Relaxed crystal structures

Cd4GeSe6 (Cc), relaxed in HSEsol:
{"group": "Cc", "cell": {"a": 12.842, "b": 7.413, "c": 12.844, "beta": 109.88}, "sites": [["Cd", "4a", 0, 0.077, 0], ["Cd", "4a", 0.133, 0.2988, 0.3432], ["Cd", "4a", 0.3173, 0.3923, 0.6925], ["Cd", "4a", 0.3433, 0.1059, 0.0063], ["Ge", "4a", 0.0678, 0.2295, 0.7559], ["Se", "4a", 0.1115, 0.4839, 0.6717], ["Se", "4a", 0.1451, 0.2777, 0.9456], ["Se", "4a", 0.1438, 0.0226, 0.2038], ["Se", "4a", 0.3224, 0.2469, 0.507], ["Se", "4a", 0.3766, 0.2582, 0.2042], ["Se", "4a", 0.4484, 0.2737, 0.8863]]}

Li2CdGeSe4 (Pmn21), relaxed in HSEsol:
{"group": "Pmn2_1", "cell": {"a": 8.066, "b": 7.137, "c": 6.677}, "sites": [["Li", "4b", 0.2453, 0.173, 0], ["Cd", "2a", 0, 0.3529, 0.4951], ["Ge", "2a", 0, 0.6726, 0.9985], ["Se", "2a", 0, 0.3612, 0.8906], ["Se", "2a", 0, 0.6923, 0.3494], ["Se", "4b", 0.2328, 0.8351, 0.8776]]}

Na6CdSe4 (P63mc), relaxed in HSEsol:
{"group": "P6_3mc", "cell": {"a": 9.439, "c": 7.185}, "sites": [["Na", "6c", 0.1493, 0.8507, 0.54], ["Na", "6c", 0.5318, 0.4682, 0.3752], ["Cd", "2b", "1/3", "2/3", 0.2507], ["Se", "2b", "1/3", "2/3", 0.6166], ["Se", "6c", 0.1813, 0.8187, 0.1389]]}

Li6CdSe4 (P-42m), relaxed in HSEsol:
{"group": "P-42m", "cell": {"a": 6.006, "c": 5.944}, "sites": [["Cd", "1a", 0, 0, 0], ["Li", "2e", 0.5, 0, 0], ["Li", "2f", 0.5, 0, 0.5], ["Li", "1d", 0.5, 0.5, 0], ["Li", "1b", 0.5, 0.5, 0.5], ["Se", "4n", 0.2583, 0.2583, 0.2479]]}

Ge3SeS5 (Cc), relaxed in HSEsol:
{"group": "Cc", "cell": {"a": 7.157, "b": 22.765, "c": 6.822, "beta": 121.35}, "sites": [["Ge", "4a", 0, 0.8731, 0], ["Ge", "4a", 0.1306, 0.0133, 0.2616], ["Ge", "4a", 0.8813, 0.7374, 0.7409], ["Se", "4a", 0.8372, 0.9471, 0.1019], ["S", "4a", 0.7639, 0.7996, 0.9028], ["S", "4a", 0.3174, 0.8523, 0.314], ["S", "4a", 0.0008, 0.8961, 0.685], ["S", "4a", 0.3567, 0.0015, 0.1335], ["S", "4a", 0.2353, 0.7466, 0.869]]}

Mg4CdSe5 (I-4), relaxed in HSEsol:
{"group": "I-4", "cell": {"a": 9.397, "c": 5.945}, "sites": [["Cd", "2a", 0, 0, 0], ["Mg", "8g", 0.1989, 0.4004, 0.0008], ["Se", "2c", 0, 0.5, 0.25], ["Se", "8g", 0.2041, 0.8977, 0.2558]]}

Ge2SeS3 (I-42d), relaxed in HSEsol:
{"group": "I-42d", "cell": {"a": 10.855, "c": 19.46}, "sites": [["Ge", "16e", 0.0985, 0.1236, 0.0619], ["S", "16e", 0.2393, 1.0275, -0.0006], ["S", "8c", 0, 0, 0.1336], ["Se", "8d", 0.2308, 0.25, 0.125]]}

CdAl2Se4 (Pc), relaxed in HSEsol:
{"group": "Pn", "cell": {"a": 8.07, "b": 6.75, "c": 6.484, "beta": 90.15}, "sites": [["Al", "2a", 0.25, 0.1753, 0], ["Al", "2a", 0.0015, 0.6786, 0.0025], ["Cd", "2a", 0.4979, 0.6646, 0.0013], ["Se", "2a", 0.2651, 0.1538, 0.3682], ["Se", "2a", 0.7333, 0.152, 0.3576], ["Se", "2a", 0.4968, 0.6637, 0.4083], ["Se", "2a", 0.0068, 0.704, 0.3714]]}

Cd2GeS4 (I-4), relaxed in HSEsol:
{"group": "I-4", "cell": {"a": 5.429, "c": 10.99}, "sites": [["Ge", "2a", 0, 0, 0], ["Cd", "2b", 0, 0, 0.5], ["Cd", "2c", 0, 0.5, 0.25], ["S", "8g", 0.2488, 0.2003, 0.1255]]}

K4GeSe4 (P-43m), relaxed in HSEsol:
{"group": "P-43m", "cell": {"a": 6.596}, "sites": [["Ge", "1a", 0, 0, 0], ["Se", "4e", 0.2069, 0.2069, 0.2069], ["K", "4e", 0.7203, 0.7203, 0.7203]]}
